Relaxed surfaces of MgNa2Br4 (Pbam)

Miller indices refer to the conventional cell with roughly a = 7.2 Å, b = 12.5 Å, c = 4.0 Å. A slab's termination, or an adsorbate's site, needn't be the most stable one. Unless it was free, the lattice is the bulk crystal's, which may come from another functional.

A (110) slab (16 Br, 4 Mg and 8 Na atoms), relaxed in r2SCAN+rVV10 with the first 19 atoms held:
28
Lattice="3.9999 0 0 0 14.4942 0 0 0 26.2854" pbc="T T F"
Na 2 10.299 6.537
Br 0 1.672 6.638
Br 2 7.115 6.891
Br 2 13.058 7.504
Na 2 3.362 7.618
Br 0 9.905 8.329
Mg 0 0.031 8.614
Mg 0 7.286 8.725
Br 0 4.755 9.248
Br 2 1.454 9.986
Na 2 10.789 10.196
Br 2 7.746 10.542
Br 0 12.869 10.737
Na 2 4.198 11.324
Na 2 14.144 12.462
Br 0 5.474 13.049
Br 2 10.596 13.243
Na 2 7.553 13.589
Br 2 2.394 13.799
Br 0 13.582 14.595
Mg 0 11.043 15.068
Mg 0 3.829 15.175
Br 0 8.428 15.445
Na 2 0.513 16.179
Br 2 5.295 16.276
Br 2 11.193 16.91
Br 0 2.198 17.158
Na 2 8.069 17.248

A (110) slab with CO added as an adsorbate (32 Br, 1 C, 8 Mg, 16 Na and 1 O atoms), relaxed in r2SCAN+rVV10 with the first 38 atoms held:
58
Lattice="7.9999 0 0 0 14.4942 0 0 0 26.2854" pbc="T T F"
Na 2 10.299 6.537
Na 6 10.299 6.537
Br 0 1.672 6.638
Br 4 1.672 6.638
Br 2 7.115 6.891
Br 6 7.115 6.891
Br 2 13.058 7.504
Br 6 13.058 7.504
Na 2 3.362 7.618
Na 6 3.362 7.618
Br 0 9.905 8.329
Br 4 9.905 8.329
Mg 0 0.031 8.614
Mg 4 0.031 8.614
Mg 0 7.286 8.725
Mg 4 7.286 8.725
Br 0 4.755 9.248
Br 4 4.755 9.248
Br 2 1.454 9.986
Br 6 1.454 9.986
Na 2 10.789 10.196
Na 6 10.789 10.196
Br 2 7.746 10.542
Br 6 7.746 10.542
Br 0 12.869 10.737
Br 4 12.869 10.737
Na 2 4.198 11.324
Na 6 4.198 11.324
Na 2 14.144 12.462
Na 6 14.144 12.462
Br 0 5.474 13.049
Br 4 5.474 13.049
Br 2 10.596 13.243
Br 6 10.596 13.243
Na 2 7.553 13.589
Na 6 7.553 13.589
Br 2 2.394 13.799
Br 6 2.394 13.799
Br 4.003 13.582 14.594
Br 7.999 13.589 14.59
Mg 0.002 11.047 15.066
Mg 3.993 11.038 15.075
Mg 0.005 3.823 15.165
Mg 4.018 3.818 15.166
Br 0.004 8.433 15.428
Br 3.975 8.425 15.482
Na 2.004 0.508 16.182
Na 6.005 0.506 16.187
Br 2.018 5.283 16.236
Br 6.016 5.306 16.282
Br 1.99 11.219 16.908
Br 6.001 11.203 16.909
Br 0.005 2.206 17.162
Br 4.007 2.198 17.16
Na 6.018 8.125 17.248
Na 1.94 8.071 17.314
C 0.617 6.387 18.962
O 0.235 5.493 19.523

A (110) slab with CO added as an adsorbate (32 Br, 1 C, 8 Mg, 16 Na and 1 O atoms), relaxed in r2SCAN+rVV10 with the first 38 atoms held:
58
Lattice="7.9999 0 0 0 14.4942 0 0 0 26.2854" pbc="T T F"
Na 2 10.299 6.537
Na 6 10.299 6.537
Br 0 1.672 6.638
Br 4 1.672 6.638
Br 2 7.115 6.891
Br 6 7.115 6.891
Br 2 13.058 7.504
Br 6 13.058 7.504
Na 2 3.362 7.618
Na 6 3.362 7.618
Br 0 9.905 8.329
Br 4 9.905 8.329
Mg 0 0.031 8.614
Mg 4 0.031 8.614
Mg 0 7.286 8.725
Mg 4 7.286 8.725
Br 0 4.755 9.248
Br 4 4.755 9.248
Br 2 1.454 9.986
Br 6 1.454 9.986
Na 2 10.789 10.196
Na 6 10.789 10.196
Br 2 7.746 10.542
Br 6 7.746 10.542
Br 0 12.869 10.737
Br 4 12.869 10.737
Na 2 4.198 11.324
Na 6 4.198 11.324
Na 2 14.144 12.462
Na 6 14.144 12.462
Br 0 5.474 13.049
Br 4 5.474 13.049
Br 2 10.596 13.243
Br 6 10.596 13.243
Na 2 7.553 13.589
Na 6 7.553 13.589
Br 2 2.394 13.799
Br 6 2.394 13.799
Br 0.003 13.575 14.609
Br 3.998 13.575 14.609
Mg 4.001 11.035 15.07
Mg 7.998 11.035 15.07
Mg 4.003 3.838 15.174
Mg 7.997 3.838 15.174
Br 4.005 8.42 15.436
Br 7.995 8.42 15.436
Na 2.001 0.534 16.181
Na 6.001 0.526 16.172
Br 2 5.298 16.273
Br 6 5.311 16.27
Br 2 11.128 16.92
Br 6 11.185 16.918
Br 4.014 2.224 17.164
Br 7.988 2.224 17.164
Na 2 8.057 17.238
Na 6 8.086 17.25
C 2.023 14.112 18.635
O 2.038 13.899 19.741
